Relaxed surfaces of NFY2Se2Mg (P-1)

Miller indices refer to the conventional cell with roughly a = 6.8 Å, b = 7.8 Å, c = 10.2 Å, alpha = 90.2°, beta = 102.7°, gamma = 90.2°. A slab's termination, or an adsorbate's site, needn't be the most stable one. Unless it was free, the lattice is the bulk crystal's, which may come from another functional.

A (201) slab (16 F, 16 Mg, 16 N, 32 Se and 32 Y atoms), relaxed in r2SCAN:
112
Lattice="7.9003 0 0 -0.2199 22.8646 0 0 0 26.069" pbc="T T F"
F 5.309 20.233 7.614
F 3.761 8.592 7.879
N 0.026 8.501 8.001
N 1.887 19.943 8.05
Se 3.932 5.149 8.245
Se 1.93 16.458 8.299
Se 5.812 16.672 8.333
Y 3.639 18.889 8.329
Se 7.841 5.094 8.383
Y 6.043 7.587 8.427
Y 1.804 7.356 8.497
Se 3.886 1.29 8.635
Se 7.831 1.365 8.608
Se 5.839 12.781 8.613
Y 0.038 18.855 8.598
Mg 1.948 3.29 8.707
Mg 5.86 3.301 8.731
Se 1.891 12.717 8.693
Mg 3.866 14.705 8.692
Mg -0.068 14.733 8.773
Y 1.51 21.859 8.946
Y 7.723 10.411 8.96
Y 5.793 21.993 8.978
Y 4.042 10.554 9.118
N 7.497 20.862 9.529
N 5.793 9.434 9.649
F 2.017 9.533 9.696
F 4.017 20.744 9.785
F 5.772 6.761 10.644
F 3.642 18.304 10.612
N 2.036 6.861 10.693
N 0.001 18.192 10.75
Y 3.764 5.678 11.12
Se 2.004 3.374 11.32
Se 5.883 3.489 11.347
Se 3.92 14.874 11.294
Y 5.995 17.241 11.267
Mg -0.005 1.533 11.429
Mg 3.933 1.501 11.357
Y 0.099 5.784 11.434
Mg 1.92 12.951 11.399
Se -0.113 14.824 11.398
Y 1.769 17.05 11.354
Mg 5.852 12.949 11.495
Y 7.602 20.198 11.704
Y 5.977 8.923 11.835
Se -0.03 11.132 11.825
Se 1.778 22.47 11.765
Se 5.688 22.598 11.812
Y 1.747 8.727 11.897
Se 3.868 11.099 11.873
Y 3.951 20.284 12.008
N 7.753 7.776 12.449
N 5.692 19.122 12.472
F 1.948 19.243 12.529
F 4.098 7.655 12.589
F 3.776 5.214 13.48
F 5.707 16.491 13.54
N 0.122 5.093 13.62
N 1.963 16.612 13.597
Y 3.704 15.45 14.061
Se 0.004 1.737 14.244
Se 4.006 1.77 14.196
Y 1.897 3.945 14.234
Y 6.127 4.141 14.172
Se 1.967 13.135 14.257
Se 5.877 13.263 14.304
Y 0.053 15.535 14.365
Y 7.775 7.085 14.635
Mg -0.021 11.335 14.64
Mg 1.803 22.785 14.574
Se 1.991 9.38 14.722
Se 5.87 9.494 14.749
Mg 3.941 11.368 14.712
Y 5.886 18.683 14.715
Se -0.133 20.909 14.671
Mg 5.734 22.782 14.67
Y 1.66 18.492 14.802
Se 3.735 20.859 14.775
Y 4.11 7.191 14.949
N 7.654 17.542 15.319
N 5.839 6.007 15.376
F 2.102 6.108 15.425
F 4.012 17.43 15.457
F 3.637 14.99 16.284
F 5.857 3.336 16.373
N 2.081 3.435 16.42
N 0.157 14.871 16.54
Y 3.832 2.315 16.951
Y 0.151 2.457 17.109
Y 1.861 13.741 17.091
Y 6.144 13.875 17.123
Mg 2.015 9.568 17.338
Mg -0.178 21 17.296
Se 5.984 0.152 17.376
Mg 5.926 9.579 17.362
Se 3.989 11.579 17.434
Mg 3.788 21.028 17.377
Se 2.035 0.088 17.456
Se 0.044 11.504 17.461
Y 7.617 16.878 17.471
Y 1.832 5.282 17.642
Y 6.07 5.513 17.572
Se 0.033 7.775 17.686
Y 4.015 16.844 17.74
Se 1.842 19.061 17.736
Se 3.942 7.72 17.824
Se 5.725 19.275 17.77
N 5.767 15.79 18.019
N 7.848 4.368 18.068
F 4.113 4.277 18.19
F 2.345 15.5 18.455

A (-122) slab (16 F, 16 Mg, 16 N, 32 Se and 32 Y atoms), relaxed in r2SCAN:
112
Lattice="12.9473 0 0 -5.6308 13.8924 0 0 0 26.2148" pbc="T T F"
F 0.893 2.852 7.836
F 3.058 6.484 7.865
N 4.759 9.696 8.081
N 6.467 13.123 8.051
Se 10.831 4.34 8.311
Se 9 0.845 8.387
Se -0.119 7.8 8.353
Y 2.918 8.708 8.398
Se 1.657 11.279 8.441
Y 4.714 11.949 8.381
Y 12.086 1.371 8.595
Se 5.702 2.594 8.742
Y 0.83 5.018 8.701
Se 7.43 6.079 8.7
Mg -2.725 6.923 8.749
Se -3.632 9.548 8.665
Se -1.696 13.023 8.691
Mg 8.332 3.435 8.802
Mg -0.882 10.39 8.761
Mg 0.896 13.833 8.847
Y 6.468 8.822 8.992
Y -4.662 12.509 8.998
Y 2.743 1.946 9.119
Y 4.523 5.184 9.122
N 2.707 4.17 9.575
N 1.011 0.735 9.667
F 4.455 7.489 9.805
F 6.411 11.001 9.887
F 2.251 8.808 10.604
F 4.197 12.346 10.682
N 11.472 1.783 10.816
N 0.257 5.195 10.777
Y 9.637 0.755 11.214
Y -1.557 4.012 11.203
Se -0.846 10.265 11.348
Se -2.74 6.83 11.366
Mg -3.461 9.458 11.403
Mg 5.847 2.477 11.55
Se 8.452 3.369 11.46
Mg 7.656 5.951 11.493
Y 0.301 7.366 11.466
Mg -1.618 12.923 11.467
Se 1.055 13.757 11.46
Y 2.096 10.99 11.592
Y 0.379 0.916 11.731
Y 2.157 4.522 11.791
Se 3.292 1.63 11.916
Se 5.157 5.084 11.893
Se 6.938 8.524 11.854
Se -4.232 12.015 11.883
Y 3.985 7.869 12.073
Y 5.77 11.136 12.077
N 2.175 6.693 12.503
N 3.94 10.115 12.507
F 0.253 3.089 12.709
F 5.608 13.417 12.653
F 9.051 0.853 13.506
F 11.012 4.418 13.562
N -0.267 7.72 13.708
N 1.497 11.142 13.712
Y -2.097 6.699 14.138
Y -0.312 9.966 14.142
Se 6.011 2.312 14.299
Se 7.905 5.82 14.332
Se -1.484 12.751 14.322
Se -3.265 9.311 14.361
Y 1.515 13.313 14.424
Y 8.924 3.027 14.483
Y 1.577 6.845 14.623
Mg 3.456 1.466 14.665
Mg 5.29 4.912 14.747
Y 3.372 10.469 14.749
Mg -3.984 11.884 14.722
Se 0.851 0.574 14.755
Se 2.618 4.077 14.755
Mg 7.134 8.377 14.812
Se 6.412 11.005 14.849
Se 4.519 7.57 14.866
Y -0.334 3.187 15.001
Y 5.23 13.823 15.011
N 10.779 2.159 15.399
N 3.416 12.64 15.437
F -0.524 5.489 15.533
F 1.422 9.027 15.611
F -2.739 6.834 16.328
F -0.783 10.346 16.41
N 8.293 3.208 16.548
N 0.965 13.665 16.64
Y 6.561 1.997 17.096
Y -0.851 12.651 17.093
Y 8.335 5.326 17.216
Y -2.795 9.013 17.223
Mg 0.972 0.508 17.413
Mg 2.777 4.002 17.367
Se 3.602 1.348 17.473
Se 5.369 4.812 17.524
Mg 4.555 7.445 17.454
Mg 6.397 10.912 17.466
Se -3.757 11.756 17.514
Y 2.842 12.817 17.514
Y 10.165 2.571 17.62
Se 7.305 8.287 17.55
Se 0.304 3.097 17.828
Y -1.041 5.886 17.833
Se 2.016 6.556 17.774
Y 0.754 9.127 17.816
Se 3.792 10.035 17.861
Se 5.789 13.495 17.904
N -1.086 8.139 18.134
N 10.153 4.712 18.164
F 0.615 11.35 18.35
F 8.41 1.09 18.379

A (12-2) slab (16 F, 16 Mg, 16 N, 32 Se and 32 Y atoms), relaxed in r2SCAN with the first 52 atoms held:
112
Lattice="12.8522 0 0 5.7359 13.8493 0 0 0 26.3422" pbc="T T F"
F 13.304 7.768 10.802
F 2.171 4.342 10.984
Y 13.081 10.099 11.344
Se 6.904 2.334 11.431
Se 5.119 5.84 11.389
Y 11.339 13.364 11.357
Y 4.079 2.983 11.452
Se 16.134 9.332 11.454
Se 14.352 12.741 11.507
Y 15.205 6.634 11.576
Mg 9.453 1.482 11.693
Mg 7.677 4.963 11.683
Mg 5.9 8.443 11.673
Mg 16.971 11.887 11.683
Y 13 3.291 11.79
Se 12.071 0.593 11.911
Y 11.274 6.942 11.913
Se 8.45 7.591 11.934
Se 6.737 11.034 11.858
Se 10.234 4.085 11.976
Y 9.75 10.411 12.008
Y 8.008 13.675 12.021
F 13.182 5.583 12.382
F 2.049 2.157 12.564
N 11.572 9.088 12.648
N 9.762 12.572 12.739
N 4.437 3.297 13.603
N 15.48 6.781 13.695
F 12.15 13.712 13.778
F 13.869 10.286 13.96
Y 6.191 2.193 14.321
Y 4.449 5.458 14.334
Se 9.244 1.427 14.431
Se 5.75 8.278 14.408
Y 15.778 8.927 14.429
Se 16.818 11.784 14.366
Se 7.462 4.835 14.484
Mg 11.863 0.537 14.649
Y 14.051 12.577 14.552
Mg 10.081 3.981 14.659
Mg 8.299 7.426 14.67
Mg 6.523 10.906 14.659
Se 12.7 3.128 14.835
Y 11.847 9.235 14.766
Se 10.917 6.536 14.888
Y 10.12 12.886 14.89
Se 7.296 13.534 14.911
Y 2.861 2.505 14.985
Y 13.97 5.769 14.998
Se 9.08 10.029 14.953
F 12.029 11.527 15.358
F 13.747 8.1 15.541
N 12.497 5.261 7.765
F 1.442 1.584 7.865
N 10.715 8.796 7.993
F 8.849 12.165 8.126
Se 11.955 13.779 8.241
Y 14.163 4.157 8.327
Se 4.384 3.345 8.371
Y 12.431 7.414 8.402
Se 13.872 10.299 8.396
Se 15.592 6.772 8.523
Y 10.982 10.851 8.487
Y 3.486 0.678 8.65
Se 9.636 1.541 8.82
Mg 7 2.482 8.788
Se 7.826 5.03 8.761
Mg 5.247 5.886 8.802
Se 6.098 8.576 8.757
Mg 16.287 9.32 8.841
Se 17.218 12.023 8.8
Mg 14.459 12.84 8.865
Y 10.896 4.487 9.001
Y 9.191 7.737 9.037
Y 12.416 1.039 9.113
Y 7.024 11.172 9.105
F 7.187 13.462 9.645
N 12.722 3.084 9.701
N 10.894 6.569 9.816
F 8.878 10.078 9.762
N 11.336 11.226 10.645
N 3.778 0.836 10.726
N 4.685 1.183 15.616
N 2.863 4.643 15.697
N 16.158 9.3 16.526
F 5.322 5.791 16.58
N 14.33 12.785 16.641
F 7.012 2.406 16.697
Y 8.9 0.98 17.229
Y 7.175 4.696 17.237
Y 5.008 8.131 17.305
Y 16.155 11.381 17.341
Se 11.679 0.479 17.522
Mg 12.592 3.029 17.477
Se 9.833 3.845 17.542
Mg 10.764 6.549 17.501
Mg 8.953 9.982 17.54
Se 8.101 7.293 17.585
Se 6.373 10.839 17.581
Mg 7.2 13.387 17.554
Y 4.977 1.342 17.692
Se 11.46 9.096 17.819
Y 3.218 5.018 17.855
Se 13.18 5.57 17.946
Y 14.62 8.454 17.94
Y 12.889 11.711 18.015
Se 9.816 12.524 17.971
Se 2.245 2.09 18.101
F 5.351 3.704 18.216
N 3.484 7.073 18.349
F 7.022 0.435 18.477
N 14.555 10.607 18.577

A (101) slab (12 F, 12 Mg, 12 N, 24 Se and 24 Y atoms), relaxed in r2SCAN:
84
Lattice="7.9003 0 0 -0.1422 13.4226 0 0 0 30.2532" pbc="T T F"
Se 3.955 4.444 7.645
Se 0.017 4.252 7.828
Mg 5.885 2.99 8
F 3.729 7.75 8.026
N 0.045 7.596 8.122
Y 6.078 6.542 8.328
Y 1.815 6.36 8.403
Y 7.712 9.165 9.527
Y 4.056 9.234 9.692
Se 5.822 11.503 9.694
Se 1.878 11.423 9.801
N 5.793 8.016 9.984
F 2.012 8.13 10.068
Se 5.905 1.728 10.199
Mg 3.77 13.264 10.245
Se 2.026 1.702 10.261
Mg -0.036 13.271 10.305
F 5.762 5.152 10.407
N 2.028 5.312 10.435
Y 3.706 4.028 10.514
Y 0.124 4.072 10.886
Y 1.747 6.846 12.024
Y 5.964 7.012 11.981
N 7.755 5.785 12.328
F 4.064 5.651 12.444
Se -0.051 9.212 12.466
Se 3.856 9.172 12.488
Mg 1.901 11.077 12.544
Mg 5.834 11.06 12.587
F 3.825 3.049 12.785
Se 3.914 12.985 12.824
N 0.1 2.899 12.893
Se 7.76 12.909 12.889
Y 1.885 1.67 13.289
Y 6.111 1.874 13.283
Y 7.768 4.653 14.286
Y 4.116 4.676 14.579
N 5.843 3.431 14.842
F 2.091 3.532 14.867
Se 1.962 6.845 14.928
Se 5.854 6.937 14.968
Mg -0.052 8.801 15.127
Mg 3.898 8.801 15.127
Se 1.943 10.664 15.285
Se 5.835 10.757 15.325
F 5.848 0.647 15.386
N 2.096 0.748 15.411
Y 3.681 12.926 15.674
Y 0.029 12.949 15.967
Y 1.828 2.305 16.97
Y 6.054 2.509 16.964
N 7.839 1.28 17.36
Se 3.883 4.617 17.429
Se 0.036 4.693 17.364
F 4.114 1.13 17.468
Mg 1.963 6.542 17.666
Mg 5.895 6.524 17.709
Se -0.052 8.389 17.787
Se 3.941 8.43 17.765
F 3.732 11.95 17.809
N 0.041 11.817 17.925
Y 6.05 10.756 18.229
Y 1.832 10.589 18.273
Y 7.814 0.107 19.367
Y 4.233 0.151 19.739
N 5.769 12.29 19.818
F 2.035 12.45 19.846
Mg 7.833 4.331 19.948
Se 5.913 2.477 19.992
Mg 4.027 4.338 20.009
Se 2.034 2.451 20.054
F 5.784 9.471 20.185
N 2.003 9.585 20.269
Se 5.919 6.179 20.452
Se 1.975 6.098 20.559
Y 3.74 8.368 20.561
Y 0.085 8.437 20.726
Y 1.719 11.06 21.925
Y 5.982 11.241 21.85
N 7.752 10.006 22.131
F 4.067 9.851 22.227
Mg 2.054 1.188 22.254
Se -0.12 13.35 22.425
Se 3.842 13.157 22.608
